Relaxed crystal structures

AgZn7Al4 (P-3m1), relaxed in r2SCAN:
{"group": "P-3m1", "cell": {"a": 2.865, "c": 25.692}, "sites": [["Ag", "1a", 0, 0, 0], ["Zn", "1b", 0, 0, 0.5], ["Zn", "2c", 0, 0, 0.252], ["Zn", "2d", "1/3", "2/3", 0.0854], ["Zn", "2d", "1/3", "2/3", 0.3326], ["Al", "2d", "1/3", "2/3", 0.5836], ["Al", "2d", "1/3", "2/3", 0.8315]]}

ZrCuZn2 (Fm-3m), relaxed in r2SCAN:
{"group": "Fm-3m", "cell": {"a": 6.246}, "sites": [["Zr", "4a", 0, 0, 0], ["Cu", "4b", 0.5, 0.5, 0.5], ["Zn", "8c", 0.25, 0.25, 0.25]]}

PdCu5Zn6 (P-3m1), relaxed in r2SCAN:
{"group": "P-3m1", "cell": {"a": 4.147, "c": 10.269}, "sites": [["Pd", "1a", 0, 0, 0], ["Cu", "1b", 0, 0, 0.5], ["Cu", "2d", "1/3", "2/3", 0.3388], ["Cu", "2d", "1/3", "2/3", 0.8331], ["Zn", "2d", "1/3", "2/3", 0.0913], ["Zn", "2c", 0, 0, 0.2547], ["Zn", "2d", "1/3", "2/3", 0.5852]]}

LiNbZn6 (Fm-3m), relaxed in r2SCAN:
{"group": "Fm-3m", "cell": {"a": 7.811}, "sites": [["Nb", "4a", 0, 0, 0], ["Li", "4b", 0.5, 0.5, 0.5], ["Zn", "24d", 0, 0.25, 0.25]]}

ScMgZn2 (Fm-3m), relaxed in r2SCAN:
{"group": "Fm-3m", "cell": {"a": 6.534}, "sites": [["Sc", "4a", 0, 0, 0], ["Mg", "4b", 0.5, 0.5, 0.5], ["Zn", "8c", 0.25, 0.25, 0.25]]}

LiTiZn2 (Fm-3m), relaxed in PBEsol:
{"group": "Fm-3m", "cell": {"a": 6.103}, "sites": [["Ti", "4a", 0, 0, 0], ["Li", "4b", 0.5, 0.5, 0.5], ["Zn", "8c", 0.25, 0.25, 0.25]]}

Pd2Cu11Zn7 (I4/mmm), relaxed in r2SCAN:
{"group": "I4/mmm", "cell": {"a": 3.663, "c": 37.261}, "sites": [["Zn", "2a", 0, 0, 0], ["Cu", "2b", 0, 0, 0.5], ["Cu", "8g", 0, 0.5, 0.0477], ["Zn", "4e", 0, 0, 0.0954], ["Cu", "4e", 0, 0, 0.4039], ["Cu", "8g", 0, 0.5, 0.1435], ["Zn", "4e", 0, 0, 0.1925], ["Pd", "4e", 0, 0, 0.3026], ["Zn", "4d", 0, 0.5, 0.25]]}

Pd2Cu11Zn7 (Pmmm), relaxed in r2SCAN:
{"group": "Pmmm", "cell": {"a": 13.21, "b": 5.226, "c": 3.629}, "sites": [["Zn", "1a", 0, 0, 0], ["Cu", "1e", 0, 0.5, 0], ["Cu", "4z", 0.096, 0.2484, 0.5], ["Cu", "2i", 0.1939, 0, 0], ["Zn", "2k", 0.1926, 0.5, 0], ["Cu", "4z", 0.2873, 0.2433, 0.5], ["Zn", "2i", 0.3891, 0, 0], ["Pd", "2k", 0.3911, 0.5, 0], ["Zn", "2p", 0.5, 0.2532, 0.5]]}

Pd2Ag11Zn7 (P4/mmm), relaxed in PBEsol:
{"group": "P4/mmm", "cell": {"a": 4.022, "c": 19.017}, "sites": [["Zn", "1a", 0, 0, 0], ["Ag", "1c", 0.5, 0.5, 0], ["Ag", "4i", 0, 0.5, 0.1042], ["Zn", "2g", 0, 0, 0.2085], ["Ag", "2h", 0.5, 0.5, 0.2079], ["Ag", "4i", 0, 0.5, 0.313], ["Zn", "2g", 0, 0, 0.4118], ["Zn", "2h", 0.5, 0.5, 0.4112], ["Pd", "2e", 0, 0.5, 0.5]]}

Pd2Cu11Zn7 (P4/mmm), relaxed in r2SCAN:
{"group": "P4/mmm", "cell": {"a": 3.707, "c": 18.171}, "sites": [["Zn", "1a", 0, 0, 0], ["Cu", "1c", 0.5, 0.5, 0], ["Cu", "4i", 0, 0.5, 0.0957], ["Zn", "2g", 0, 0, 0.1932], ["Cu", "2h", 0.5, 0.5, 0.19], ["Cu", "4i", 0, 0.5, 0.2875], ["Pd", "2g", 0, 0, 0.3984], ["Zn", "2h", 0.5, 0.5, 0.3833], ["Zn", "2e", 0, 0.5, 0.5]]}

LiSc2Zn4Al (P4/mmm), relaxed in PBEsol:
{"group": "P4/mmm", "cell": {"a": 4.478, "c": 6.305}, "sites": [["Li", "1a", 0, 0, 0], ["Sc", "1c", 0.5, 0.5, 0], ["Al", "1d", 0.5, 0.5, 0.5], ["Sc", "1b", 0, 0, 0.5], ["Zn", "4i", 0, 0.5, 0.2438]]}

LuMgZn2 (Fm-3m), relaxed in r2SCAN:
{"group": "Fm-3m", "cell": {"a": 6.681}, "sites": [["Lu", "4a", 0, 0, 0], ["Mg", "4b", 0.5, 0.5, 0.5], ["Zn", "8c", 0.25, 0.25, 0.25]]}
